Relaxed point defects in Ga2GeI8 (C2/m)

Each is one defect in a periodic cell, named by the atoms that it adds and removes. Nearby atoms may have rearranged, and its site needn't be the most stable one. Unless it was free, the lattice is the bulk crystal's, which may come from another functional.

One interstitial Co atom (CoGa10Ge5I40, charge +1, atomic moments summing to 1.9 μB), relaxed in r2SCAN+rVV10:
56
Lattice="-7.6155 4.3276 6.8038 -7.3386 -12.9827 -0.063 6.7849 4.3276 13.7966" pbc="T T T"
I -8.655 -10.932 1.636
I -4.97 -8.551 1.723
I -1.311 -2.061 1.677
Ga -2.656 -0.01 2.538
Ga -4.952 -4.184 4.158
I -9.9 -8.61 5.032
I -6.266 -2.102 5.027
I -6.303 -10.945 5.09
I -6.329 -6.281 5.081
I -2.644 -4.278 5.113
I -2.774 -0.007 5.111
Ge -7.744 -4.488 6.652
Ge -0.288 -0.044 6.802
Co -6.654 -2.621 7.622
I -5.27 -8.647 8.547
I -8.91 -6.28 8.514
I -1.553 -2.187 8.524
I -5.397 -0.285 8.505
I 2.21 0.013 8.533
I -1.789 1.911 8.496
I -5.11 4.341 8.494
I -1.547 -6.604 8.611
I -4.957 -4.386 8.57
I -9.006 -2.008 8.608
Ga -10.241 -4.198 9.425
Ga -2.958 -0.219 9.392
Ga -2.918 -8.655 9.452
Ga 2.077 0.032 11.095
Ga -5.214 4.339 11.063
Ga -5.156 -4.318 11.177
I 0.687 2.066 11.935
I -6.521 2.259 11.926
I -2.837 4.38 11.886
I -3.075 -8.658 12.014
I -6.534 -6.367 11.982
I -10.375 -4.269 11.967
I -2.792 -4.346 12.012
I -6.524 -2.266 11.969
I 0.762 -2.028 12.008
I -3.106 -0.083 11.955
Ge -0.594 0.027 13.646
Ge -0.558 -8.641 13.712
Ge -7.831 -4.33 13.735
I -5.347 -4.321 15.398
I 1.914 0.08 15.401
I -1.903 2.098 15.396
I -1.859 6.605 15.429
I -1.86 -2.038 15.452
I -5.565 -0.004 15.521
I 1.766 4.337 15.476
Ga -3.174 0.025 16.269
Ga -5.486 -4.296 17.972
I -6.82 -2.246 18.85
I -3.188 4.39 18.791
I -3.33 0.072 18.899
I 0.528 6.622 18.887

One interstitial Co atom (CoGa10Ge5I40, charge -1, atomic moments summing to 1.9 μB), loosely relaxed in r2SCAN+rVV10:
56
Lattice="-7.6155 4.3276 6.8038 -7.3386 -12.9827 -0.063 6.7849 4.3276 13.7966" pbc="T T T"
I -1.377 -2.119 1.63
I -8.653 -11.005 1.677
I -4.887 -8.726 1.71
Ga -2.682 -0.071 2.554
Ga -4.964 -4.464 4.077
I -2.553 -4.454 4.775
I -6.281 -6.54 4.929
I -6.308 -2.405 4.929
I -6.427 -10.949 5.102
I -9.941 -8.729 5.122
I -2.901 -0.116 5.119
I -10.173 -4.26 5.226
Ge -7.504 -4.451 6.73
Ge -0.486 -0.213 6.945
I -4.939 -4.66 8.032
I -1.547 -2.566 8.221
I -5.532 -0.211 8.358
I -5.207 -8.695 8.536
I -8.826 -6.504 8.525
I 2.099 0.064 8.543
I -5.141 4.243 8.512
I -8.692 -2.438 8.566
I -1.542 -6.575 8.661
Co -4.133 -2.412 8.865
I -1.901 1.426 8.884
Ga -2.827 -8.685 9.391
Ga -10.136 -4.437 9.392
Ga -3.305 -0.584 10.002
Ga -4.55 -3.243 11.07
Ga 1.949 0.108 11.108
Ga -5.351 4.353 11.081
I -6.119 -5.574 11.583
I 0.451 -1.854 11.909
I -6.655 2.249 11.856
I -3.056 -8.633 11.978
I -10.26 -4.36 11.955
I 0.692 2.204 12
I -2.987 4.408 11.955
I -6.581 -1.801 12.338
I -2.517 -4.16 12.393
I -3.306 0.309 12.421
Ge -7.641 -4.141 13.497
Ge -0.647 0.163 13.79
Ge 6.746 4.288 13.751
I 1.936 -0.069 15.301
I -5.263 -4.294 15.424
I 1.755 4.342 15.443
I -1.791 6.584 15.417
I -1.956 2.233 15.535
I -1.905 -1.858 15.574
I -5.638 0.157 15.7
Ga -3.248 0.17 16.471
Ga -5.494 -4.339 17.974
I -3.312 4.333 18.809
I -6.826 -2.297 18.868
I 0.478 6.578 18.857

One interstitial Co atom (CoGa10Ge5I40, charge -3), loosely relaxed in r2SCAN+rVV10:
56
Lattice="-7.6155 4.3276 6.8038 -7.3386 -12.9827 -0.063 6.7849 4.3276 13.7966" pbc="T T T"
I -1.408 -2.021 1.59
I -4.923 -8.849 1.658
Ga -2.75 0.224 3.154
Ga -4.92 -4.468 4.087
I -2.491 -4.508 4.734
I -6.415 -2.45 4.815
I -6.217 -6.558 4.912
I -9.945 -8.8 4.99
I 0.606 1.913 5.142
I -6.191 2.137 5.063
I -3.286 -0.855 6.195
Ge -7.387 -4.45 6.744
Ge -0.693 -0.4 7.081
I -4.849 -4.307 7.898
I -5.221 -8.672 8.427
I -8.86 -6.607 8.45
I -8.761 -2.502 8.513
I -1.585 -6.604 8.553
I 2.16 0.059 8.648
I -5.257 4.197 8.588
I -1.413 -2.623 8.74
Co -3.907 -1.932 8.655
I -5.846 -0.197 8.788
I -1.759 1.866 8.792
Ga -2.842 -8.71 9.343
Ga -10.165 -4.546 9.32
Ga -3.212 -0.094 9.743
Ga -4.422 -3.004 10.715
Ga -5.521 4.308 11.141
Ga 2.122 0.064 11.184
I -6.131 -5.523 11.36
I -3.152 -8.585 11.909
I -10.255 -4.414 11.871
I -6.793 2.185 11.963
I 0.714 -1.942 12.079
I 0.817 2.139 12.078
I -3.17 4.439 12.069
I -2.629 -4.092 12.25
I -6.542 -1.846 12.25
I -3.195 0.312 12.298
Ge -7.508 -4.207 13.361
Ge -0.565 0.13 13.783
Ge 6.563 4.297 13.885
I -1.812 -6.482 15.139
I -5.241 -4.37 15.336
I 1.984 -0.075 15.316
I 1.732 4.318 15.441
I -1.877 -1.908 15.511
I -1.906 2.199 15.489
I -1.775 6.561 15.452
I -5.587 0.126 15.565
Ga -3.218 0.14 16.4
Ga -5.559 -4.422 17.915
I -6.785 -2.325 18.723
I -3.348 0.02 18.935
I -3.137 4.346 18.887

One interstitial Co atom (CoGa10Ge5I40, charge -2, atomic moments summing to 1 μB), relaxed in r2SCAN+rVV10:
56
Lattice="-7.6155 4.3276 6.8038 -7.3386 -12.9827 -0.063 6.7849 4.3276 13.7966" pbc="T T T"
I -1.389 -2.133 1.623
I -8.686 -11.027 1.727
I -4.868 -8.752 1.695
Ga -2.706 -0.107 2.578
Ga -4.979 -4.495 4.065
I -2.561 -4.483 4.735
I -6.27 -6.573 4.926
I -6.326 -2.432 4.906
I -6.44 -10.937 5.111
I -2.933 -0.154 5.137
I -9.957 -8.723 5.15
Ge -7.403 -4.456 6.796
Ge -0.515 -0.291 6.99
I -4.918 -4.537 7.987
I -1.487 -2.672 8.151
I -5.605 -0.288 8.387
I 2.082 0.094 8.546
I -5.152 4.257 8.516
I -5.225 -8.659 8.558
I -8.799 -6.54 8.556
I -8.665 -2.453 8.59
I -1.573 -6.579 8.665
I -1.873 1.518 8.79
Co -3.979 -2.344 8.913
Ga -2.837 -8.683 9.401
Ga -10.112 -4.458 9.376
Ga -3.248 -0.506 9.965
Ga -4.366 -3.287 10.983
Ga 1.916 0.111 11.11
Ga -5.376 4.368 11.089
I -6.072 -5.597 11.6
I -6.657 2.24 11.815
I -10.24 -4.374 11.94
I 0.385 -1.836 11.865
I -3.075 -8.636 12.003
I 0.667 2.222 11.986
I -3.005 4.43 11.955
I -6.592 -1.811 12.338
I -3.307 0.405 12.409
I -2.434 -4.239 12.501
Ge -7.587 -4.11 13.417
Ge -0.714 0.186 13.767
Ge 6.724 4.299 13.766
I 1.907 -0.092 15.288
I -5.261 -4.295 15.447
I -1.953 2.255 15.548
I 1.734 4.336 15.451
I -1.839 6.563 15.458
I -1.936 -1.831 15.558
I -5.651 0.195 15.673
Ga -3.274 0.195 16.482
Ga -5.508 -4.329 17.99
I -3.351 4.32 18.83
I -6.848 -2.288 18.864
I 0.473 6.585 18.89
I -3.411 0.075 19.009

One interstitial Co atom (CoGa10Ge5I40, atomic moments summing to 1.2 μB), loosely relaxed in r2SCAN+rVV10:
56
Lattice="-7.6155 4.3276 6.8038 -7.3386 -12.9827 -0.063 6.7849 4.3276 13.7966" pbc="T T T"
I -8.641 -10.932 1.642
I -4.902 -8.576 1.678
I -1.308 -2.05 1.674
Ga -2.647 -0.005 2.55
Ga -4.915 -4.261 4.188
I -6.107 -6.392 5.032
I -6.298 -10.92 5.077
I -9.895 -8.568 5.058
I -2.546 -4.211 5.055
I -6.293 -2.209 5.088
I -2.771 0.025 5.118
Ge -7.742 -4.522 6.691
Ge -0.293 -0.023 6.834
Co -6.631 -2.778 7.64
I -8.926 -2.079 8.522
I -1.555 -2.133 8.527
I -5.42 -0.35 8.486
I -1.772 1.959 8.499
I -5.107 4.329 8.504
I -5.273 -8.666 8.576
I -1.558 -6.605 8.615
I -4.945 -4.484 8.566
I 2.19 0.014 8.555
I -8.859 -6.355 8.749
Ga -10.181 -4.244 9.423
Ga -3.002 -0.162 9.392
Ga -2.914 -8.656 9.456
Ga 2.06 0.034 11.126
Ga -5.229 4.348 11.071
Ga -5.119 -4.33 11.156
I -6.522 -2.293 11.927
I -6.57 2.282 11.891
I -3.05 -8.658 12.022
I -6.472 -6.371 12.047
I -2.764 -4.304 12.026
I -10.339 -4.208 11.999
I 0.699 -1.997 11.999
I -3.118 -0.017 11.958
I 0.701 2.087 11.955
I -2.88 4.34 11.965
Ge -7.856 -4.319 13.681
Ge -0.619 0.049 13.706
I -5.664 0.001 15.262
I -5.348 -4.302 15.41
I 1.902 0.114 15.405
I -1.936 2.116 15.374
I -1.845 6.616 15.433
I -1.904 -1.96 15.465
I 1.768 4.332 15.504
Ga -3.338 0.084 16.225
Ga -5.467 -4.288 17.975
I -3.551 0.181 18.748
I -6.844 -2.26 18.839
I -3.19 4.399 18.785
I 0.537 6.626 18.892
Ge -8.158 -4.315 20.519

One interstitial Co atom (CoGa10Ge5I40, charge +2, atomic moments summing to 2.8 μB), relaxed in r2SCAN+rVV10:
56
Lattice="-7.6155 4.3276 6.8038 -7.3386 -12.9827 -0.063 6.7849 4.3276 13.7966" pbc="T T T"
I -4.808 -4.353 1.628
I -8.709 -11.037 1.731
I -5.082 -8.704 1.742
I -1.358 -2.153 1.733
Ga -2.722 -0.122 2.543
Ga -5.143 -4.368 4.132
I -9.962 -8.737 5.026
I -6.288 -10.967 5.085
I -6.44 -6.36 5.07
I -6.227 -2.169 5.127
I -2.757 -0.03 5.215
I -2.812 -4.132 5.267
Ge -7.847 -4.329 6.787
Co -3.957 -2.141 6.835
Ge -0.059 0.043 6.879
I -5.085 -0.152 8.407
I -8.961 -6.299 8.515
I -5.148 -4.251 8.454
I -9.012 -2.227 8.516
I -1.687 -2.113 8.547
I -5.092 4.219 8.484
I -5.295 -8.526 8.576
I -1.553 -6.533 8.631
I 2.326 0.057 8.552
I -1.463 2.08 8.592
Ga -10.355 -4.269 9.439
Ga -2.937 -8.578 9.462
Ga -2.755 0.093 9.544
Ga -5.173 4.309 11.033
Ga -5.196 -4.156 11.125
Ga 2.069 0.04 11.136
I -6.546 -6.225 11.879
I -2.827 -4.243 11.921
I -6.552 -2.118 11.933
I 0.67 -2.004 11.915
I -6.519 2.266 11.944
I -2.83 4.418 11.927
I -3.086 -8.628 12.033
I -10.435 -4.167 11.989
I -3.094 0.078 12.048
I 0.77 2.092 12.039
Ge -7.864 -4.235 13.699
Ge -0.557 0.022 13.732
Ge 6.737 4.285 13.767
I -5.38 -4.315 15.37
I -1.889 -2.049 15.416
I -5.542 0.056 15.449
I -1.873 6.704 15.404
I 1.692 4.295 15.548
I -1.786 2.045 15.556
Ga -3.191 -0.002 16.326
Ga -5.536 -4.355 17.942
I -3.196 4.315 18.816
I 0.427 6.581 18.844
I -6.874 -2.325 18.87
I -3.445 -0.022 18.911
